Relaxed structures from a DFT study of CHC(C)OH adsorbed on Ir(211)

They can include metastable forms and reference structures, such as a clean host or a free molecule. Learned potentials proposed many of the starting structures, and made any amorphous part.

A slab (C3H2Ir72O), relaxed in rev-vdW-DF2 with the first 36 atoms held:
78
Lattice="10.5678 0 0 -2.1136 10.3543 0 0 0 25" pbc="T T F"
Ir 9.511 0.863 6
Ir 7.397 2.589 6
Ir 5.284 4.314 6
Ir 3.17 6.04 6
Ir 1.057 7.766 6
Ir -1.057 9.492 6
Ir 3.523 0 6.788
Ir 1.409 1.726 6.788
Ir -0.705 3.451 6.788
Ir 7.75 5.177 6.788
Ir 5.636 6.903 6.788
Ir 3.523 8.629 6.788
Ir 5.988 0.863 7.575
Ir 3.875 2.589 7.575
Ir 1.761 4.314 7.575
Ir -0.352 6.04 7.575
Ir 8.102 7.766 7.575
Ir 5.988 9.492 7.575
Ir 0 0 8.363
Ir 8.454 1.726 8.363
Ir 6.341 3.451 8.363
Ir 4.227 5.177 8.363
Ir 2.114 6.903 8.363
Ir 0 8.629 8.363
Ir 2.466 0.863 9.151
Ir 0.352 2.589 9.151
Ir 8.806 4.314 9.151
Ir 6.693 6.04 9.151
Ir 4.579 7.766 9.151
Ir 2.466 9.492 9.151
Ir 7.045 0 9.938
Ir 4.932 1.726 9.938
Ir 2.818 3.451 9.938
Ir 0.705 5.177 9.938
Ir -1.409 6.903 9.938
Ir 7.045 8.629 9.938
Ir 9.498 0.841 10.715
Ir 7.386 2.569 10.704
Ir 5.272 4.299 10.718
Ir 3.151 6.025 10.706
Ir 1.037 7.751 10.714
Ir -1.057 9.491 10.697
Ir 1.388 1.705 11.456
Ir 9.845 3.424 11.453
Ir 7.727 5.155 11.466
Ir 5.621 6.877 11.465
Ir 3.5 8.606 11.453
Ir 1.394 10.33 11.458
Ir 8.12 7.789 12.237
Ir 5.988 0.895 12.266
Ir 3.867 2.578 12.252
Ir 1.79 4.319 12.264
Ir -0.351 6.043 12.255
Ir 5.99 9.498 12.254
Ir 8.45 1.73 13.127
Ir 2.115 6.899 13.128
Ir -0.005 8.619 13.148
Ir 8.444 10.35 13.15
Ir 6.355 3.409 13.232
Ir 4.188 5.188 13.189
Ir 2.421 0.807 13.767
Ir 0.334 2.568 13.779
Ir 8.849 4.289 13.79
Ir 4.547 7.803 13.79
Ir 2.448 9.457 13.778
Ir 6.712 6.071 13.887
Ir 0.658 5.101 14.499
Ir 9.12 6.831 14.495
Ir 6.981 8.584 14.497
Ir 4.863 10.293 14.501
Ir 4.827 1.605 14.565
Ir 2.717 3.336 14.573
C 5.554 4.651 14.623
C 5 4.251 15.892
C 4.292 3.02 15.988
H 5.66 5.84 16.655
O 5.16 5.039 16.949
H 3.997 2.706 16.999

A slab (C3H2Ir72O), relaxed in rev-vdW-DF2 with the first 36 atoms held:
78
Lattice="10.5678 0 0 -2.1136 10.3543 0 0 0 25" pbc="T T F"
Ir 9.511 0.863 6
Ir 7.397 2.589 6
Ir 5.284 4.314 6
Ir 3.17 6.04 6
Ir 1.057 7.766 6
Ir -1.057 9.492 6
Ir 3.523 0 6.788
Ir 1.409 1.726 6.788
Ir -0.705 3.451 6.788
Ir 7.75 5.177 6.788
Ir 5.636 6.903 6.788
Ir 3.523 8.629 6.788
Ir 5.988 0.863 7.575
Ir 3.875 2.589 7.575
Ir 1.761 4.314 7.575
Ir -0.352 6.04 7.575
Ir 8.102 7.766 7.575
Ir 5.988 9.492 7.575
Ir 0 0 8.363
Ir 8.454 1.726 8.363
Ir 6.341 3.451 8.363
Ir 4.227 5.177 8.363
Ir 2.114 6.903 8.363
Ir 0 8.629 8.363
Ir 2.466 0.863 9.151
Ir 0.352 2.589 9.151
Ir 8.806 4.314 9.151
Ir 6.693 6.04 9.151
Ir 4.579 7.766 9.151
Ir 2.466 9.492 9.151
Ir 7.045 0 9.938
Ir 4.932 1.726 9.938
Ir 2.818 3.451 9.938
Ir 0.705 5.177 9.938
Ir -1.409 6.903 9.938
Ir 7.045 8.629 9.938
Ir 9.503 0.842 10.711
Ir 7.404 2.565 10.698
Ir 5.267 4.304 10.694
Ir 3.147 6.025 10.708
Ir 1.045 7.754 10.716
Ir -1.067 9.484 10.715
Ir 1.384 1.71 11.467
Ir 9.832 3.438 11.491
Ir 7.742 5.161 11.459
Ir 5.619 6.871 11.472
Ir 3.497 8.607 11.461
Ir 1.388 10.329 11.454
Ir 3.874 2.589 12.249
Ir 8.118 7.771 12.246
Ir 5.992 0.865 12.251
Ir 1.774 4.311 12.283
Ir -0.357 6.044 12.257
Ir 6 9.498 12.253
Ir 6.304 3.404 13.025
Ir 8.471 1.69 13.116
Ir 4.189 5.214 13.078
Ir 2.091 6.903 13.148
Ir 0.01 0.009 13.168
Ir -0.005 8.637 13.166
Ir 2.451 0.863 13.779
Ir 0.344 2.59 13.797
Ir 4.562 7.767 13.782
Ir 2.448 9.478 13.782
Ir 6.641 6.074 13.864
Ir 8.749 4.27 13.967
Ir 0.633 5.104 14.508
Ir 9.13 6.876 14.514
Ir 6.986 8.574 14.499
Ir 4.871 10.281 14.498
Ir 4.91 1.646 14.561
Ir 2.917 3.456 14.584
C 6.79 4.272 14.76
C 4.611 3.319 15.842
C 5.993 3.764 15.87
H 4.267 3.107 16.869
H 7.554 3.886 16.937
O 6.607 3.654 17.061
